Relaxed structures from a DFT study of the aqueous equilibrium [In(H2O)6]³⁺ + C7H3NO4²⁻ ⇌ [In(C7H3NO4)(H2O)4]⁺ + 2 H2O; ligand, in any protonation state: dipicolinate

They can include metastable forms and fragments. Learned potentials proposed many of the starting structures.

A dissolved species (7 C, 11 H, 1 In, 1 N and 8 O atoms, charge +1, singlet), relaxed in B3LYP-D4 in a continuum of water:
28
pbc="F F F"
In -0.366 -1.159 0.031
N 0.309 0.979 -0.031
C -0.577 1.94 0.237
C -1.977 1.444 0.559
O -2.127 0.171 0.531
O -2.867 2.263 0.82
C -0.197 3.282 0.208
C 1.131 3.587 -0.109
C 2.038 2.56 -0.387
C 1.58 1.243 -0.337
C 2.436 0.018 -0.613
O 1.83 -1.107 -0.513
O 3.629 0.164 -0.908
H -0.925 4.062 0.428
H 1.459 4.628 -0.139
H 3.077 2.769 -0.637
O -2.12 -2.508 0.595
O 0.305 -3.301 -0.408
O 0.171 -1.36 2.192
O -0.961 -1.154 -2.122
H -2.357 -3.19 -0.055
H -2.915 -1.958 0.708
H 1.272 -3.31 -0.511
H 0.101 -3.958 0.279
H -0.161 -2.168 2.621
H 1.13 -1.346 2.356
H -1.206 -2.024 -2.482
H -1.713 -0.566 -2.312

A dissolved species (7 C, 13 H, 1 In, 1 N and 9 O atoms, charge +1, singlet), relaxed in B3LYP-D4 in a continuum of water:
31
pbc="F F F"
In 0.651 -0.826 -0.139
N -0.694 0.97 0.145
C -1.603 1.279 -0.781
C -1.645 0.351 -1.988
O -0.803 -0.608 -1.971
O -2.47 0.575 -2.888
C -2.437 2.385 -0.612
C -2.295 3.155 0.547
C -1.335 2.807 1.501
C -0.539 1.687 1.258
C 0.543 1.183 2.196
O 1.169 0.132 1.806
O 0.762 1.785 3.254
H -3.178 2.632 -1.372
H -2.934 4.026 0.706
H -1.201 3.387 2.414
O 1.127 -2.461 -1.609
O 1.102 -2.668 1.348
O 1.707 0.707 -1.53
O -1.309 -1.867 0.574
O 3.038 -1.014 0.013
H -1.97 -1.962 -0.131
H 2.632 0.457 -1.686
H 1.176 -3.361 -1.247
H 1.851 -3.221 1.072
H 3.326 -0.869 0.93
H 1.368 -2.297 2.207
H -1.127 -2.765 0.897
H 1.291 0.772 -2.406
H 3.373 -1.894 -0.224
H 0.425 -2.477 -2.283

A dissolved species (7 C, 9 H, 1 In, 1 N and 7 O atoms, charge +1, singlet), relaxed in B3LYP-D4 in a continuum of water:
25
pbc="F F F"
In 0.886 1.061 0.386
N -0.442 -0.575 -0.177
C -0.476 -1.647 0.61
C 0.445 -1.564 1.822
O 0.485 -2.507 2.617
O 1.138 -0.479 1.932
C -1.311 -2.716 0.283
C -2.091 -2.609 -0.876
C -2.028 -1.461 -1.677
C -1.166 -0.436 -1.285
C -0.949 0.885 -2.014
O -0.099 1.695 -1.475
O -1.574 1.112 -3.053
H -1.349 -3.603 0.915
H -2.756 -3.428 -1.157
H -2.63 -1.364 -2.58
O -0.657 2.09 1.638
O 2.206 2.69 0.994
O 2.66 0.278 -0.721
H 2.962 0.835 -1.46
H -0.412 2.225 2.57
H 1.753 3.521 1.224
H 3.446 0.115 -0.17
H -0.941 2.961 1.307
H 2.9 2.92 0.349

A dissolved species (7 C, 11 H, 1 In, 1 N and 8 O atoms, charge +1, singlet), relaxed in B3LYP-D4 in a continuum of water:
28
pbc="F F F"
In -0.581 0.182 1.039
N 0.506 -0.155 -0.892
C -0.115 -0.812 -1.873
C -1.528 -1.264 -1.543
O -1.937 -0.961 -0.367
O -2.184 -1.877 -2.394
C 0.528 -1.04 -3.09
C 1.834 -0.564 -3.249
C 2.461 0.12 -2.203
C 1.75 0.309 -1.017
C 2.289 1.026 0.209
O 1.484 1.088 1.205
O 3.435 1.493 0.186
H 0.016 -1.577 -3.888
H 2.363 -0.728 -4.19
H 3.477 0.501 -2.299
O -2.506 -0.334 2.165
O 0.177 -1.718 1.937
O -1.451 2.113 0.332
O -0.44 1.253 3.054
H -3.172 -0.646 1.529
H -2.924 0.392 2.659
H 1.076 -1.651 2.304
H -0.377 -2.076 2.651
H -2.16 2.001 -0.325
H -1.823 2.673 1.035
H -0.681 0.723 3.833
H 0.483 1.528 3.193

A dissolved species with 12 outer waters (7 C, 35 H, 1 In, 1 N and 20 O atoms, charge +1, singlet), relaxed in B3LYP-D4 in a continuum of water:
64
pbc="F F F"
In 0.17 -0.112 -0.073
N 0.921 2.054 -0.074
C 0.123 3.028 0.366
C -1.234 2.557 0.841
O -1.437 1.303 0.788
O -2.068 3.386 1.26
C 0.548 4.357 0.371
C 1.836 4.643 -0.09
C 2.657 3.607 -0.543
C 2.151 2.306 -0.522
C 2.914 1.087 -0.998
O 2.265 -0.011 -0.994
O 4.098 1.211 -1.359
H -0.113 5.145 0.729
H 2.199 5.672 -0.096
H 3.666 3.796 -0.91
O -1.648 -1.41 0.322
O 0.914 -2.256 -0.354
O 0.869 -0.238 2.013
O -0.614 0.28 -2.078
H -1.818 -2.053 -0.416
H -2.495 -0.897 0.399
H 1.898 -2.362 -0.226
H 0.505 -2.851 0.323
H 0.086 -0.183 2.623
H 1.377 -1.065 2.262
H -0.023 -0.123 -2.772
H -1.562 -0.007 -2.245
O -3.141 -0.482 -2.425
H -2.965 -1.445 -2.345
H -3.548 -0.256 -1.559
O 2.149 -2.483 2.65
H 2.73 -2.608 1.868
H 1.365 -3.037 2.463
O -2.234 -3.027 -1.79
H -1.392 -3.267 -2.249
H -2.716 -3.856 -1.648
O -4.065 -0.186 0.221
H -4.251 0.662 0.703
H -4.818 -0.767 0.406
O -4.526 2.176 1.492
H -3.65 2.635 1.474
H -4.729 2.057 2.432
O 0.288 -3.301 -2.799
H 0.604 -3.032 -1.902
H 0.687 -4.166 -2.978
O 3.489 -2.754 0.191
H 3.718 -3.669 -0.03
H 4.182 -2.19 -0.248
O 5.323 -1.232 -1.091
H 6.138 -1.07 -0.591
H 4.924 -0.337 -1.233
O -2.44 6.121 1.629
H -2.24 5.168 1.499
H -2.282 6.276 2.572
O -0.34 -3.517 1.721
H -0.765 -4.384 1.64
H -1.048 -2.858 1.575
O 1.302 -0.83 -3.598
H 1.032 -1.769 -3.497
H 1.887 -0.666 -2.832
O -1.515 0.028 3.267
H -1.768 0.537 2.468
H -1.568 0.663 3.997
